Relaxed structures from a DFT study of aniline adsorbed on fluorinated monoclinic HfO2(-111), with 18.3 F per nm²

They can include metastable forms and reference structures, such as a clean host or a free molecule. Learned potentials proposed many of the starting structures, and made any amorphous part.

A slab (C6F48H7Hf36NO48), relaxed in r2SCAN+rVV10 with the first 48 atoms held:
146
Lattice="11.8704 0 0 -4.9449 11.0328 0 0 0 32" pbc="T T F"
F 9.338 1.95 5.002
F 3.736 5.632 5
F -1.868 9.308 5
F 0.893 5.012 5.549
F 6.496 1.331 5.55
F 7.156 8.689 5.55
F 2.478 2.905 5.79
F 8.741 6.584 5.793
F 3.136 10.257 5.793
F -0.059 2.375 5.91
F 6.208 6.051 5.912
F 0.603 9.726 5.913
F 7.902 3.656 6.112
F 2.297 7.333 6.113
F -3.308 11.009 6.113
F 10.588 0.273 6.436
F 4.982 3.952 6.436
F -0.624 7.63 6.437
O 4.238 0.622 6.831
Hf 9.644 2.478 6.787
O -1.368 4.301 6.831
Hf 4.039 6.155 6.787
O 4.898 7.978 6.832
Hf -1.566 9.832 6.787
Hf 6.326 0.195 7.047
Hf 0.721 3.875 7.045
Hf 6.986 7.552 7.046
Hf 3.796 2.488 7.232
Hf -1.809 6.166 7.234
Hf 4.457 9.844 7.234
F 8.348 0.873 7.5
F 2.743 4.551 7.499
F -2.862 8.229 7.502
Hf 0.484 0.349 7.714
Hf 6.749 4.027 7.713
Hf 1.143 7.705 7.713
F 1.806 2.053 7.871
O 5.873 2.157 7.941
F 8.072 5.729 7.873
O 0.267 5.835 7.941
F 2.467 9.407 7.875
O 6.533 9.512 7.942
O -0.677 2.062 8.205
O 5.588 5.74 8.205
O -0.017 9.419 8.206
O 8.494 3.226 8.455
O 2.889 6.904 8.455
O -2.716 10.583 8.455
O 3.813 2.92 9.155
O -1.794 6.607 9.167
O 4.462 10.273 9.206
O 6.591 0.136 9.484
O 1.025 3.877 9.469
O 7.255 7.594 9.509
O 0.228 0.261 9.813
O 6.463 3.954 9.801
O 0.87 7.601 9.809
Hf 5.547 1.948 10.064
Hf -0.114 5.642 10.079
O -1.372 4.081 10.195
Hf 6.122 9.38 10.162
O 4.207 0.411 10.255
Hf -0.299 2.307 10.282
Hf 5.993 6.005 10.296
O 4.853 7.792 10.28
Hf 0.378 9.662 10.298
Hf 8.523 3.464 10.516
Hf 2.931 7.15 10.487
Hf -2.665 10.834 10.493
O 9.668 1.688 10.574
O 4.04 5.354 10.584
O -1.578 9.043 10.562
Hf 2.766 3.777 10.676
Hf -2.872 7.477 10.709
Hf 8.355 0.141 10.82
O 1.75 1.857 11.023
O 8.016 5.546 10.967
O 2.397 9.151 11.043
O 7.28 1.912 11.136
O 1.628 5.561 11.336
O -3.953 9.308 11.381
O 4.418 2.778 11.604
O -1.183 6.503 11.626
O 5.17 10.302 11.75
O 6.091 6.387 12.334
O -0.268 2.533 12.395
O 0.421 10.038 12.379
O 9.117 3.927 12.518
O 2.634 0.044 12.641
O 3.281 7.284 12.609
F 6.382 3.892 12.798
O 2.442 3.622 12.874
O -3.201 7.325 12.87
O 3.01 10.856 12.893
F 0.738 7.397 13
Hf 1.508 1.795 13.111
Hf 7.776 5.388 13.096
Hf 2.16 9.057 13.138
F 0.186 0.079 13.385
F 5.745 1.423 13.414
Hf 4.542 3.324 13.499
F -0.078 5.064 13.515
Hf 2.092 5.637 13.52
F 6.278 8.729 13.528
Hf -1.229 6.954 13.574
Hf -3.505 9.334 13.621
O -1.471 8.881 13.838
Hf 4.94 10.758 13.807
O 4.095 5.22 13.913
Hf -1.466 3.294 13.959
Hf 4.994 7.054 13.989
Hf -0.617 10.738 13.995
O 9.393 1.619 14.216
F 3.395 1.8 14.333
F 3.988 8.964 14.27
F -2.435 5.565 14.445
F 0.445 2.329 14.726
F 8.005 3.605 14.721
F 6.708 5.997 14.707
F 0.91 9.43 14.721
F 2.306 7.26 14.8
F -2.546 10.717 15.007
Hf 7.295 1.701 15.112
F 5.624 3.094 15.212
F 1.731 4.795 15.215
F 8.066 8.433 15.261
F 3.118 10.929 15.407
F 5.856 10.458 15.462
F 5.421 0.576 15.575
F -1.259 3.867 15.791
N -0.363 6.746 15.755
H 0.584 7.118 15.842
F 4.888 7.189 15.875
H -0.295 5.745 15.96
C -1.235 7.379 16.732
H -0.083 9.195 16.803
F 7.522 2.054 16.92
H -2.498 5.652 16.933
C -0.978 8.684 17.139
C -2.328 6.68 17.229
C -1.853 9.307 18.018
C -3.193 7.316 18.109
H -1.654 10.325 18.332
H 7.816 6.778 18.485
C -2.969 8.631 18.493
H -3.657 9.125 19.166

A slab (C6F48H7Hf36NO48), relaxed in r2SCAN+rVV10 with the first 48 atoms held:
146
Lattice="11.8704 0 0 -4.9449 11.0328 0 0 0 32" pbc="T T F"
F 9.338 1.95 5.002
F 3.736 5.632 5
F -1.868 9.308 5
F 0.893 5.012 5.549
F 6.496 1.331 5.55
F 7.156 8.689 5.55
F 2.478 2.905 5.79
F 8.741 6.584 5.793
F 3.136 10.257 5.793
F -0.059 2.375 5.91
F 6.208 6.051 5.912
F 0.603 9.726 5.913
F 7.902 3.656 6.112
F 2.297 7.333 6.113
F -3.308 11.009 6.113
F 10.588 0.273 6.436
F 4.982 3.952 6.436
F -0.624 7.63 6.437
O 4.238 0.622 6.831
Hf 9.644 2.478 6.787
O -1.368 4.301 6.831
Hf 4.039 6.155 6.787
O 4.898 7.978 6.832
Hf -1.566 9.832 6.787
Hf 6.326 0.195 7.047
Hf 0.721 3.875 7.045
Hf 6.986 7.552 7.046
Hf 3.796 2.488 7.232
Hf -1.809 6.166 7.234
Hf 4.457 9.844 7.234
F 8.348 0.873 7.5
F 2.743 4.551 7.499
F -2.862 8.229 7.502
Hf 0.484 0.349 7.714
Hf 6.749 4.027 7.713
Hf 1.143 7.705 7.713
F 1.806 2.053 7.871
O 5.873 2.157 7.941
F 8.072 5.729 7.873
O 0.267 5.835 7.941
F 2.467 9.407 7.875
O 6.533 9.512 7.942
O -0.677 2.062 8.205
O 5.588 5.74 8.205
O -0.017 9.419 8.206
O 8.494 3.226 8.455
O 2.889 6.904 8.455
O -2.716 10.583 8.455
O 3.813 2.916 9.164
O -1.792 6.591 9.186
O 4.473 10.265 9.174
O 6.604 0.2 9.479
O 0.992 3.886 9.491
O 7.273 7.568 9.509
O 0.216 0.247 9.817
O 6.476 3.932 9.815
O 0.869 7.608 9.821
Hf 5.511 1.97 10.083
Hf -0.116 5.662 10.133
Hf 6.152 9.337 10.111
O 4.205 0.424 10.251
Hf -0.293 2.313 10.286
O -1.396 4.094 10.284
Hf 5.98 6.005 10.297
O 4.863 7.781 10.261
Hf 0.373 9.672 10.295
O 9.63 1.684 10.509
Hf 8.525 3.46 10.506
O 4.037 5.366 10.543
Hf 2.926 7.148 10.512
O -1.579 9.043 10.542
Hf -2.672 10.833 10.494
Hf 8.364 0.128 10.728
Hf 2.747 3.808 10.702
Hf -2.831 7.467 10.749
O 1.76 1.848 10.983
O 8.034 5.523 10.983
O 2.425 9.206 10.982
O 7.239 1.896 11.328
O 1.652 5.586 11.341
O -3.96 9.264 11.37
O 4.431 2.848 11.623
O -1.186 6.518 11.706
O 5.113 10.237 11.657
O -0.28 2.51 12.345
O 6.043 6.329 12.342
O 0.404 9.97 12.337
O 2.61 0.028 12.602
O 8.868 3.662 12.59
O 3.275 7.391 12.623
O 2.376 3.607 12.826
F 6.407 3.767 12.91
O -3.221 7.291 12.911
F 0.811 7.445 12.937
O 3.018 10.987 12.862
Hf 1.474 1.764 13.078
Hf 7.753 5.433 13.055
Hf 2.133 9.132 13.062
F 0.155 0.023 13.156
F 5.495 1.245 13.312
F -0.045 4.852 13.311
F 6.143 8.689 13.426
Hf 4.434 3.28 13.56
Hf -3.579 9.279 13.583
Hf 7.526 1.948 13.73
Hf 1.998 5.58 13.704
Hf -1.099 6.963 13.743
Hf 5.04 10.658 13.665
O 4.096 5.172 13.845
O 9.586 1.527 13.949
O -1.545 8.858 13.871
Hf -1.407 3.317 14.012
Hf 4.884 7.023 14.059
Hf -0.735 10.697 14.052
F -2.318 5.371 14.23
F 3.24 1.806 14.357
F 3.837 9.146 14.383
F 0.353 2.21 14.694
F 6.66 5.854 14.691
F 0.98 9.478 14.685
F 8.288 3.424 14.914
F -2.846 10.709 14.903
F 5.768 2.902 15.003
F 0.446 6.423 14.967
F 2.849 6.972 14.96
F 7.375 0.791 15.23
F 1.979 4.376 15.197
F 7.856 8.357 15.2
F 5.976 10.478 15.329
F 4.591 0.239 15.806
F -1.094 3.917 15.805
F 5.209 7.492 15.86
N -1.775 7.024 16.076
H -2.791 7.055 16.126
H -1.484 6.096 16.389
C -1.249 8.032 16.982
H 0.731 7.186 17.057
H -3.129 9.062 17.151
C 0.081 7.981 17.393
C -2.09 9.036 17.451
C 0.567 8.957 18.252
C -1.59 10.003 18.313
H 1.604 8.916 18.563
C -0.261 9.973 18.71
H -2.25 10.786 18.666
H 0.128 10.736 19.371

A slab (C6F48H7Hf36NO48), relaxed in r2SCAN+rVV10 with the first 48 atoms held:
146
Lattice="11.8704 0 0 -4.9449 11.0328 0 0 0 32" pbc="T T F"
F 9.338 1.95 5.002
F 3.736 5.632 5
F -1.868 9.308 5
F 0.893 5.012 5.549
F 6.496 1.331 5.55
F 7.156 8.689 5.55
F 2.478 2.905 5.79
F 8.741 6.584 5.793
F 3.136 10.257 5.793
F -0.059 2.375 5.91
F 6.208 6.051 5.912
F 0.603 9.726 5.913
F 7.902 3.656 6.112
F 2.297 7.333 6.113
F -3.308 11.009 6.113
F 10.588 0.273 6.436
F 4.982 3.952 6.436
F -0.624 7.63 6.437
O 4.238 0.622 6.831
Hf 9.644 2.478 6.787
O -1.368 4.301 6.831
Hf 4.039 6.155 6.787
O 4.898 7.978 6.832
Hf -1.566 9.832 6.787
Hf 6.326 0.195 7.047
Hf 0.721 3.875 7.045
Hf 6.986 7.552 7.046
Hf 3.796 2.488 7.232
Hf -1.809 6.166 7.234
Hf 4.457 9.844 7.234
F 8.348 0.873 7.5
F 2.743 4.551 7.499
F -2.862 8.229 7.502
Hf 0.484 0.349 7.714
Hf 6.749 4.027 7.713
Hf 1.143 7.705 7.713
F 1.806 2.053 7.871
O 5.873 2.157 7.941
F 8.072 5.729 7.873
O 0.267 5.835 7.941
F 2.467 9.407 7.875
O 6.533 9.512 7.942
O -0.677 2.062 8.205
O 5.588 5.74 8.205
O -0.017 9.419 8.206
O 8.494 3.226 8.455
O 2.889 6.904 8.455
O -2.716 10.583 8.455
O 3.812 2.907 9.176
O -1.796 6.59 9.175
O 4.474 10.272 9.168
O 6.602 0.2 9.479
O 1.001 3.887 9.495
O 7.263 7.559 9.487
O 0.21 0.253 9.817
O 6.475 3.929 9.817
O 0.875 7.603 9.816
Hf 5.509 1.971 10.096
Hf -0.12 5.662 10.109
Hf 6.169 9.327 10.088
O 4.215 0.419 10.274
Hf -0.287 2.32 10.309
O -1.4 4.1 10.266
Hf 5.974 5.991 10.298
O 4.865 7.776 10.254
Hf 0.364 9.665 10.291
Hf 8.531 3.47 10.517
O 4.02 5.358 10.539
Hf 2.932 7.151 10.497
O -1.585 9.046 10.515
Hf -2.684 10.83 10.512
O 9.642 1.685 10.554
Hf 8.349 0.127 10.71
Hf 2.748 3.786 10.718
Hf -2.852 7.489 10.731
O 1.757 1.849 10.995
O 8.027 5.529 10.983
O 2.42 9.202 10.987
O 7.252 1.899 11.33
O -3.969 9.264 11.343
O 1.636 5.58 11.36
O 5.083 10.202 11.63
O 4.441 2.846 11.659
O -1.158 6.568 11.655
O 5.998 6.268 12.342
O 0.379 9.857 12.349
O -0.222 2.642 12.362
O 2.638 0.046 12.588
O 8.898 3.721 12.617
O 3.279 7.378 12.602
O 3.024 10.964 12.847
F 0.134 0.087 12.91
O 2.4 3.596 12.862
F 6.433 3.752 12.897
O -3.258 7.308 12.862
Hf 1.487 1.752 13.111
Hf 7.74 5.447 13.067
F 0.812 7.37 13.145
Hf 2.133 9.108 13.081
F 5.534 1.185 13.311
F 6.137 8.582 13.319
F -0.141 5.014 13.417
Hf 4.487 3.268 13.61
Hf 2.01 5.578 13.595
Hf 5.081 10.64 13.565
Hf 7.569 1.911 13.735
Hf -1.23 6.992 13.659
Hf -3.713 9.297 13.736
O 9.658 1.494 13.892
O 4.05 5.149 13.898
O -1.655 8.895 13.947
Hf -0.756 10.674 14.023
Hf -1.393 3.341 14.064
Hf 4.855 6.993 14.059
F 3.3 1.772 14.337
F -2.43 5.487 14.386
F 3.897 9.158 14.368
F 0.334 2.147 14.708
F 6.588 5.802 14.688
F 1.018 9.557 14.691
F 8.398 3.335 14.944
F 2.726 7.018 14.897
F -2.994 10.843 14.858
F 5.939 2.826 14.953
F 6.402 10.242 15.007
F 1.605 4.575 15.134
F 7.471 0.739 15.23
F 8.008 8.15 15.237
F -0.281 6.805 15.319
F 5.191 7.526 15.838
F 4.411 0.06 15.854
F -1.088 3.843 15.861
H 4.698 2.29 16.848
H 5.332 4.703 16.94
C 3.96 3.046 17.073
C 4.313 4.395 17.154
H 2.388 1.617 17.399
C 2.664 2.665 17.429
C 3.385 5.348 17.545
H 3.667 6.394 17.593
C 1.735 3.606 17.825
C 2.074 4.968 17.859
H 1.321 6.851 17.919
H 0.722 3.308 18.073
H 0.173 5.64 18.052
N 1.131 5.907 18.214

A slab (F48Hf36O48), relaxed in r2SCAN+rVV10 with the first 48 atoms held:
132
Lattice="11.8704 0 0 -4.9449 11.0328 0 0 0 28" pbc="T T F"
F 9.338 1.95 5.002
F 3.736 5.632 5
F -1.868 9.308 5
F 6.496 1.331 5.55
F 0.893 5.012 5.549
F 7.156 8.689 5.55
F 2.478 2.905 5.79
F 8.741 6.584 5.793
F 3.136 10.257 5.793
F -0.059 2.375 5.91
F 6.208 6.051 5.912
F 0.603 9.726 5.913
F 7.902 3.656 6.112
F 2.297 7.333 6.113
F -3.308 11.009 6.113
F 10.588 0.273 6.436
F 4.982 3.952 6.436
F -0.624 7.63 6.437
O 4.238 0.622 6.831
Hf 9.644 2.478 6.787
O -1.368 4.301 6.831
Hf 4.039 6.155 6.787
O 4.898 7.978 6.832
Hf -1.566 9.832 6.787
Hf 6.326 0.195 7.047
Hf 0.721 3.875 7.045
Hf 6.986 7.552 7.046
Hf 3.796 2.488 7.232
Hf -1.809 6.166 7.234
Hf 4.457 9.844 7.234
F 8.348 0.873 7.5
F 2.743 4.551 7.499
F -2.862 8.229 7.502
Hf 0.484 0.349 7.714
Hf 6.749 4.027 7.713
Hf 1.143 7.705 7.713
F 1.806 2.053 7.871
O 5.873 2.157 7.941
F 8.072 5.729 7.873
O 0.267 5.835 7.941
F 2.467 9.407 7.875
O 6.533 9.512 7.942
O -0.677 2.062 8.205
O 5.588 5.74 8.205
O -0.017 9.419 8.206
O 8.494 3.226 8.455
O 2.889 6.904 8.455
O -2.716 10.583 8.455
O 3.817 2.919 9.154
O -1.788 6.614 9.153
O 4.458 10.28 9.209
O 6.593 0.135 9.492
O 1.033 3.874 9.46
O 7.239 7.593 9.486
O 0.225 0.265 9.811
O 6.464 3.954 9.799
O 0.867 7.596 9.807
Hf -0.094 5.628 10.047
Hf 5.551 1.948 10.064
O -1.369 4.082 10.167
Hf 6.11 9.387 10.165
O 4.206 0.409 10.252
Hf -0.298 2.306 10.287
Hf 5.988 5.999 10.297
O 4.847 7.793 10.288
Hf 0.377 9.662 10.305
Hf 8.532 3.476 10.521
Hf 2.925 7.154 10.497
Hf -2.667 10.836 10.494
O 9.675 1.694 10.605
O 4.037 5.358 10.594
O -1.579 9.035 10.577
Hf 2.77 3.774 10.68
Hf -2.905 7.483 10.66
Hf 8.351 0.141 10.833
O 1.754 1.849 11.023
O 8.017 5.551 10.958
O 7.289 1.921 11.136
O 2.387 9.147 11.053
O 1.618 5.552 11.343
O -3.963 9.313 11.365
O 4.43 2.781 11.596
O -1.215 6.473 11.571
O 5.166 10.299 11.759
O 6.124 6.412 12.327
O -0.234 2.6 12.392
O 0.416 10.069 12.383
O 9.169 3.999 12.529
O 3.28 7.294 12.635
O 2.627 0.034 12.651
F 6.396 3.919 12.779
O -3.188 7.348 12.819
O 2.456 3.616 12.855
F 0.706 7.458 12.853
O 3.003 10.842 12.893
Hf 1.512 1.808 13.115
Hf 7.791 5.405 13.121
Hf 2.134 9.053 13.166
F 0.185 0.094 13.388
F 5.749 1.448 13.406
Hf -1.235 6.966 13.432
Hf 4.552 3.332 13.492
Hf 2.114 5.638 13.545
F 6.293 8.752 13.556
Hf -3.488 9.347 13.625
F -0.058 5.194 13.678
Hf 4.919 10.762 13.821
O 4.13 5.236 13.857
O -1.448 8.866 13.858
Hf -1.455 3.297 13.99
Hf 5.014 7.073 13.97
Hf -0.601 10.758 14.006
O 9.38 1.637 14.179
F 3.401 1.803 14.328
F 3.969 8.957 14.3
F -2.398 5.702 14.501
F 0.435 2.335 14.727
F 8.011 3.658 14.69
F 6.726 6.051 14.715
F 0.886 9.467 14.744
F 2.085 7.272 14.765
F -2.516 10.703 15.023
Hf 7.301 1.743 15.136
F 5.64 3.132 15.203
F 1.898 4.686 15.191
F -3.744 8.409 15.254
F 3.133 10.963 15.396
F 5.849 10.475 15.466
F 5.452 0.627 15.57
F -1.34 3.824 15.808
F 4.766 7.102 15.842
F 7.568 2.107 16.926
